Relaxed crystal structures

LiAu7 (Fm-3m), relaxed in r2SCAN:
{"group": "Fm-3m", "cell": {"a": 8.187}, "sites": [["Li", "4a", 0, 0, 0], ["Au", "4b", 0.5, 0.5, 0.5], ["Au", "24d", 0, 0.25, 0.25]]}

CaAu6Ge2 (P4/mmm), relaxed in r2SCAN:
{"group": "P4/mmm", "cell": {"a": 4.471, "c": 8.642}, "sites": [["Ca", "1a", 0, 0, 0], ["Au", "1b", 0, 0, 0.5], ["Au", "1d", 0.5, 0.5, 0.5], ["Au", "4i", 0, 0.5, 0.2843], ["Ge", "2h", 0.5, 0.5, 0.142]]}

CaAu6Ge2 (P6/mmm), relaxed in r2SCAN:
{"group": "P6/mmm", "cell": {"a": 5.684, "c": 7.025}, "sites": [["Ca", "1a", 0, 0, 0], ["Au", "6i", 0.5, 0, 0.1981], ["Ge", "2d", "1/3", "2/3", 0.5]]}

LaAu11Zn (C2/m), relaxed in r2SCAN:
{"group": "C2/m", "cell": {"a": 5.536, "b": 13.299, "c": 7.181, "beta": 111.16}, "sites": [["La", "2a", 0, 0, 0], ["Au", "2c", 0, 0, 0.5], ["Au", "4e", 0.25, 0.25, 0], ["Au", "8j", 0.0937, 0.3942, 0.22], ["Au", "8j", 0.1768, 0.1702, 0.3498], ["Zn", "2d", 0, 0.5, 0.5]]}
